Relaxed surfaces of GaSb (F-43m)

Miller indices refer to the conventional cell with roughly a = 6.1 Å. A slab's termination, or an adsorbate's site, needn't be the most stable one. Unless it was free, the lattice is the bulk crystal's, which may come from another functional.

A (310) slab (30 Ga and 30 Sb atoms), relaxed in r2SCAN+rVV10 with the first 24 atoms held:
60
Lattice="9.6505 0 0 0 12.207 0 0 0 28.7558" pbc="T T F"
Ga 7.72 0 11.965
Sb 2.895 4.578 11.965
Ga 7.72 6.104 11.965
Sb 2.895 10.681 11.965
Sb 5.79 1.526 12.93
Ga 0.965 3.052 12.93
Sb 5.79 7.629 12.93
Ga 0.965 9.155 12.93
Ga 3.86 0 13.895
Sb 8.685 4.578 13.895
Ga 3.86 6.104 13.895
Sb 8.685 10.681 13.895
Sb 1.93 1.526 14.86
Ga 6.755 3.052 14.86
Sb 1.93 7.629 14.86
Ga 6.755 9.155 14.86
Ga 0 0 15.825
Sb 4.825 4.578 15.825
Ga 0 6.104 15.825
Sb 4.825 10.681 15.825
Sb 7.72 1.526 16.791
Ga 2.895 3.052 16.791
Sb 7.72 7.629 16.791
Ga 2.895 9.155 16.791
Sb 8.339 1.024 7.131
Sb 0.62 11.138 7.807
Sb 0.816 4.773 7.878
Ga 3.209 3.823 8.042
Ga 6.264 0.374 8.534
Ga 4.897 5.564 8.647
Sb 3.676 7.842 8.816
Sb 3.9 1.464 9.017
Ga 8.891 2.94 8.967
Ga 8.933 9.637 9.446
Ga 1.947 6.102 9.926
Sb 6.874 4.486 10.001
Ga 1.866 12.141 9.982
Sb 6.616 10.574 10.149
Sb 0.04 1.53 11.041
Ga 4.857 3.033 11.002
Sb 0.026 7.624 10.978
Ga 4.655 8.971 10.972
Sb 0.927 10.687 17.716
Sb 0.937 4.57 17.777
Ga 5.968 5.908 17.784
Ga 5.752 12.199 17.753
Sb 4 7.517 18.598
Sb 3.742 1.444 18.763
Ga 8.669 3.046 18.836
Ga 8.75 9.092 18.77
Ga 1.68 6.584 19.305
Sb 6.714 10.622 19.73
Ga 1.731 12.096 19.792
Sb 6.946 4.793 19.948
Ga 5.726 2.514 20.117
Ga 4.349 9.53 20.21
Ga 7.412 0.771 20.712
Sb 0.155 1.719 20.883
Sb 0.344 8.085 20.946
Sb 2.279 10.174 21.624
